Relaxed structures from a DFT study of one Ru atom on free-standing pristine graphene

They can include metastable forms and reference structures, such as a clean host or a free molecule. Learned potentials proposed many of the starting structures, and made any amorphous part.

A slab (C72Ru), relaxed in r2SCAN+rVV10:
73
Lattice="14.7285 0 0 -7.3642 12.7552 0 0 0 14" pbc="T T F"
C 1.238 0.716 6.131
C 3.687 0.712 6.141
C 13.488 0.716 6.144
C -0.001 1.431 6.135
C 2.471 1.428 6.134
C 4.912 1.419 6.147
C 2.46 2.839 6.128
C 4.91 2.836 6.142
C -0.001 2.855 6.143
C 3.684 3.546 6.132
C 1.226 3.551 6.133
C 1.227 4.965 6.139
C 3.682 4.963 6.134
C 2.455 5.672 6.137
C 4.908 5.669 6.141
C 2.454 7.086 6.145
C 4.907 7.084 6.143
C 3.679 7.793 6.144
C 6.135 7.791 6.148
C 3.677 9.21 6.15
C 6.135 9.205 6.147
C 4.902 9.917 6.148
C 7.363 11.324 6.14
C -6.126 12.04 6.138
C 6.123 12.04 6.142
C 6.138 0.709 6.16
C 8.587 0.709 6.171
C 11.038 0.712 6.164
C 7.363 1.417 6.167
C 9.814 1.419 6.171
C 12.254 1.428 6.161
C 7.363 2.836 6.166
C 9.816 2.836 6.175
C 12.266 2.839 6.163
C 6.137 3.544 6.153
C 8.588 3.544 6.174
C 11.041 3.546 6.174
C -1.229 3.551 6.155
C -1.229 4.965 6.162
C 6.137 4.96 6.151
C 8.589 4.96 6.173
C 11.044 4.963 6.178
C -2.458 5.672 6.175
C -0.001 5.672 6.154
C 7.363 5.667 6.162
C 9.818 5.669 6.179
C -2.456 7.086 6.178
C -0.001 7.089 6.163
C 7.363 7.084 6.158
C 9.819 7.084 6.176
C -3.682 7.793 6.178
C -1.228 7.796 6.174
C 1.225 7.796 6.157
C 8.591 7.791 6.165
C -3.68 9.21 6.171
C -1.227 9.211 6.175
C 1.224 9.211 6.164
C 8.591 9.205 6.157
C -4.905 9.917 6.16
C -2.454 9.92 6.172
C -0.001 9.92 6.172
C 2.451 9.92 6.159
C 7.363 9.9 6.151
C -4.893 11.328 6.152
C -2.452 11.336 6.163
C -0.001 11.338 6.172
C 2.45 11.336 6.164
C 4.89 11.328 6.154
C -3.677 12.043 6.151
C -1.226 12.047 6.166
C 1.223 12.047 6.17
C 3.674 12.043 6.16
Ru 0.002 0.001 7.872

A slab (C72Ru), relaxed in r2SCAN+rVV10:
73
Lattice="14.7285 0 0 -7.3642 12.7552 0 0 0 14" pbc="T T F"
C 1.261 0.689 0.014
C 3.701 0.697 0.004
C 6.152 0.699 0.005
C 8.603 0.697 0.011
C 11.044 0.689 0.02
C 13.517 0.685 0.015
C 0.027 1.401 0.015
C 2.477 1.404 0.008
C 4.928 1.408 0.004
C 7.377 1.408 0.009
C 9.828 1.404 0.016
C 12.277 1.401 0.017
C 0.028 2.832 0.015
C 2.477 2.828 0.009
C 4.928 2.825 0.005
C 7.377 2.825 0.009
C 9.828 2.828 0.018
C 12.277 2.832 0.019
C -1.212 3.547 0.017
C 1.261 3.544 0.016
C 3.701 3.535 0.005
C 6.152 3.534 0.006
C 8.603 3.535 0.013
C 11.044 3.544 0.023
C -1.212 4.971 0.02
C 1.249 4.955 0.011
C 3.7 4.952 0.005
C 6.152 4.952 0.006
C 8.605 4.952 0.012
C 11.056 4.955 0.017
C -2.44 5.667 0.016
C 0.016 5.667 0.013
C 2.474 5.662 0.006
C 4.927 5.661 0.004
C 7.378 5.661 0.008
C 9.831 5.662 0.013
C -2.44 7.081 0.011
C 0.016 7.081 0.009
C 2.472 7.079 0.005
C 4.926 7.076 0.004
C 7.379 7.076 0.006
C 9.833 7.079 0.009
C -3.668 7.788 0.008
C -1.212 7.788 0.009
C 1.244 7.788 0.006
C 3.698 7.785 0.004
C 6.152 7.783 0.004
C 8.607 7.785 0.006
C -3.667 9.203 0.005
C -1.212 9.205 0.006
C 1.243 9.202 0.005
C 3.696 9.2 0.005
C 6.152 9.2 0.005
C 8.609 9.2 0.005
C -4.893 9.909 0.004
C -2.438 9.912 0.005
C 0.014 9.912 0.005
C 2.469 9.909 0.006
C 4.925 9.907 0.006
C 7.38 9.907 0.005
C -4.89 11.326 0.004
C -2.437 11.327 0.004
C 0.014 11.327 0.006
C 2.467 11.326 0.009
C 4.925 11.321 0.011
C 7.38 11.321 0.009
C -6.115 12.033 0.008
C -3.665 12.036 0.004
C -1.212 12.036 0.005
C 1.241 12.036 0.009
C 3.691 12.033 0.013
C 6.152 12.017 0.016
Ru -1.207 2.113 1.749

A slab (C72Ru), relaxed in r2SCAN+rVV10:
73
Lattice="14.7285 0 0 -7.3642 12.7552 0 0 0 14" pbc="T T F"
C 1.218 0.68 0.008
C 3.69 0.684 0.011
C 6.131 0.692 0.006
C 8.582 0.694 0.007
C 11.033 0.692 0.008
C 13.474 0.684 0.013
C -0.022 1.396 0.009
C 2.457 1.396 0.008
C 4.907 1.399 0.008
C 7.357 1.403 0.007
C 9.806 1.403 0.007
C 12.257 1.399 0.01
C -0.022 2.827 0.01
C 2.457 2.827 0.009
C 4.907 2.823 0.009
C 7.357 2.82 0.007
C 9.806 2.82 0.007
C 12.257 2.823 0.01
C -1.255 3.539 0.015
C 1.218 3.543 0.011
C 3.69 3.539 0.013
C 6.131 3.53 0.007
C 8.582 3.529 0.007
C 11.033 3.531 0.008
C 6.129 4.947 0.008
C 8.582 4.947 0.007
C 11.035 4.947 0.008
C -1.243 4.95 0.012
C 1.218 4.967 0.015
C 3.679 4.95 0.011
C -2.468 5.657 0.009
C -0.01 5.662 0.012
C 2.446 5.662 0.012
C 4.903 5.657 0.009
C 7.356 5.656 0.007
C 9.807 5.656 0.007
C -2.466 7.074 0.008
C -0.01 7.076 0.01
C 2.446 7.076 0.01
C 4.901 7.074 0.008
C 7.356 7.071 0.006
C 9.808 7.071 0.006
C -3.692 7.781 0.006
C -1.239 7.783 0.008
C 1.218 7.783 0.01
C 3.674 7.783 0.008
C 6.127 7.781 0.006
C 8.582 7.778 0.005
C -3.69 9.195 0.005
C -1.237 9.198 0.007
C 1.218 9.2 0.008
C 3.673 9.198 0.007
C 6.126 9.195 0.005
C 8.582 9.195 0.004
C -4.919 9.902 0.003
C -2.463 9.904 0.005
C -0.009 9.907 0.007
C 2.444 9.907 0.008
C 4.899 9.904 0.006
C 7.354 9.902 0.004
C -4.919 11.316 0.005
C -2.461 11.321 0.005
C -0.008 11.322 0.007
C 2.443 11.322 0.007
C 4.896 11.321 0.006
C 7.354 11.316 0.006
C -6.147 12.012 0.01
C -3.686 12.028 0.006
C -1.235 12.031 0.006
C 1.218 12.031 0.007
C 3.67 12.031 0.007
C 6.121 12.028 0.007
Ru 1.219 2.106 1.742

A slab (C72Ru, net moment 2 μB), relaxed in r2SCAN+rVV10:
73
Lattice="14.7285 0 0 -7.3642 12.7552 0 0 0 14" pbc="T T F"
Ru 7.358 12.746 5.885
C 7.036 10.842 6.016
C 5.869 11.515 6.016
C 7.302 9.719 6.767
C 4.764 11.185 6.767
C 8.576 9.172 7.143
C 3.653 12.015 7.143
C 13.639 0.916 7.159
C 6.075 9.094 7.16
C 4.836 9.809 7.16
C -6.027 12.271 7.16
C 11.083 0.687 7.273
C 12.327 1.424 7.346
C -4.949 9.943 7.273
C -4.932 11.389 7.346
C 8.588 7.785 7.441
C 2.446 11.331 7.441
C 9.861 1.402 7.505
C -3.718 9.243 7.505
C 8.619 0.708 7.6
C 1.315 0.84 7.629
C 0.068 1.56 7.628
C 9.852 2.823 7.634
C 12.307 2.834 7.65
C 7.363 7.066 7.58
C 9.819 7.091 7.591
C 6.117 7.748 7.556
C -3.698 7.819 7.599
C 3.65 9.173 7.556
C -2.483 9.945 7.634
C 2.436 9.911 7.58
C 1.23 12.05 7.591
C 8.623 3.535 7.737
C 11.073 3.541 7.68
C 8.612 4.953 7.734
C 11.059 4.965 7.738
C 9.83 5.671 7.692
C -1.251 9.236 7.737
C -0.018 9.936 7.734
C -0.006 11.35 7.693
C -2.472 11.361 7.681
C -3.701 12.077 7.651
C -1.232 12.061 7.738
C 3.708 0.739 7.842
C 6.161 0.721 7.808
C 7.394 1.42 7.753
C 7.393 2.835 7.81
C -1.216 3.582 7.841
C -2.458 5.697 7.808
C 7.38 5.664 7.759
C -2.469 7.115 7.753
C 4.906 7.076 7.821
C -1.243 7.821 7.81
C 3.673 7.787 7.821
C 1.213 9.225 7.759
C 4.941 1.433 7.919
C 2.521 1.498 7.904
C 0.035 2.933 7.904
C 6.169 3.548 7.939
C -1.231 4.997 7.918
C 6.158 4.964 7.913
C -0.014 7.118 7.939
C 1.218 7.816 7.913
C 4.941 2.849 8.017
C -0.005 5.704 8.016
C 4.928 5.677 7.983
C 2.45 7.107 7.983
C 2.494 2.893 8.084
C 1.257 3.607 8.084
C 3.719 3.578 8.115
C 1.237 5.011 8.115
C 3.703 4.99 8.11
C 2.468 5.702 8.11

A slab (C72Ru, net moment 2 μB), relaxed in r2SCAN+rVV10:
73
Lattice="14.7285 0 0 -7.3642 12.7552 0 0 0 14" pbc="T T F"
Ru 7.339 12.713 5.848
C 7.02 10.815 6.056
C 5.854 11.488 6.056
C 7.298 9.714 6.833
C 4.762 11.178 6.832
C 13.637 0.919 7.116
C -6.024 12.271 7.116
C 8.576 9.171 7.196
C 3.652 12.014 7.195
C 11.082 0.688 7.293
C 12.328 1.426 7.33
C 6.076 9.098 7.258
C 4.839 9.812 7.258
C -4.948 9.942 7.295
C -4.931 11.391 7.331
C 9.862 1.405 7.531
C 8.589 7.787 7.509
C -3.717 9.245 7.534
C 2.447 11.333 7.509
C 8.62 0.711 7.635
C 1.32 0.848 7.56
C 0.072 1.568 7.561
C 12.31 2.837 7.631
C 9.821 7.093 7.641
C -3.696 7.822 7.637
C -3.7 12.08 7.632
C 1.23 12.053 7.641
C 9.854 2.826 7.656
C 11.075 3.542 7.688
C 9.833 5.673 7.736
C 7.366 7.07 7.667
C 6.121 7.755 7.661
C 3.653 9.179 7.661
C -2.482 9.947 7.66
C 2.438 9.915 7.668
C -2.472 11.364 7.69
C -0.005 11.353 7.738
C 3.709 0.744 7.809
C 6.162 0.724 7.821
C 7.395 1.424 7.78
C 2.523 1.504 7.847
C 7.394 2.837 7.844
C 0.039 2.938 7.847
C 8.625 3.538 7.775
C -1.212 3.585 7.809
C 8.614 4.955 7.787
C 11.062 4.966 7.758
C -2.455 5.699 7.822
C 7.383 5.667 7.833
C -2.467 7.117 7.783
C -1.242 7.823 7.848
C -1.251 9.239 7.779
C 1.214 9.229 7.835
C -0.018 9.939 7.79
C -1.232 12.064 7.759
C 4.941 1.437 7.911
C -1.228 4.999 7.913
C 4.909 7.082 7.923
C 3.677 7.793 7.923
C 2.495 2.896 8.045
C 4.941 2.851 8.025
C 1.259 3.61 8.046
C 6.171 3.55 7.976
C 6.161 4.967 7.978
C -0.003 5.706 8.028
C -0.013 7.12 7.98
C 1.219 7.82 7.981
C 3.719 3.579 8.117
C 1.238 5.012 8.118
C 4.931 5.679 8.057
C 2.451 7.111 8.059
C 3.703 4.99 8.151
C 2.468 5.703 8.152
